Relaxed crystal structures

CsSnF3 (R3m), relaxed in HSE06+D3:
{"group": "R3m", "cell": {"a": 7.071, "c": 7.748}, "sites": [["Cs", "3a", 0, 0, 0], ["Sn", "3a", 0, 0, 0.5074], ["F", "9b", 0.1323, 0.2646, 0.3396]]}

NaSnF3 (P63mc), relaxed in HSE06+D3:
{"group": "P6_3mc", "cell": {"a": 5.984, "c": 5.616}, "sites": [["Na", "2a", 0, 0, 0], ["Sn", "2b", "1/3", "2/3", 0.033], ["F", "6c", 0.1726, 0.8274, 0.2509]]}

SnF2 (Fdd2), relaxed in HSE06+D3:
{"group": "Fdd2", "cell": {"a": 8.253, "b": 11.566, "c": 4.608}, "sites": [["Sn", "8a", 0, 0, 0], ["F", "16b", 0.1508, 0.0604, 0.3302]]}

SnF2 (C2/c), relaxed in HSE06+D3:
{"group": "C2/c", "cell": {"a": 7.672, "b": 5.058, "c": 5.457, "beta": 99.39}, "sites": [["Sn", "4e", 0, 0.2344, 0.25], ["F", "8f", 0.1484, 0.0709, 0.6216]]}

SnF2 (P41), relaxed in HSE06+D3:
{"group": "P4_1", "cell": {"a": 7.511, "c": 4.591}, "sites": [["Sn", "4a", -0.146, 0.3492, 0], ["F", "4a", -0.0521, 0.4152, 0.4173], ["F", "4a", 0.0901, 0.2161, -0.0394]]}

Sn2IF3 (Pmmn), relaxed in HSE06+D3:
{"group": "Pmmn", "origin": 2, "cell": {"a": 4.369, "b": 7.8, "c": 7.851}, "sites": [["Sn", "4e", 0.25, 0.5042, 0.1937], ["I", "2a", 0.25, 0.25, 0.511], ["F", "2a", 0.25, 0.25, 0.0931], ["F", "4e", 0.25, 0.5359, 0.9014]]}

LiSnF3 (R-3), relaxed in HSE06+D3:
{"group": "R-3", "cell": {"a": 5.79, "c": 13.262}, "sites": [["Li", "3a", 0, 0, 0], ["Li", "3b", 0, 0, 0.5], ["Sn", "6c", 0, 0, 0.2226], ["F", "18f", 0.2128, 0.2918, 0.1003]]}
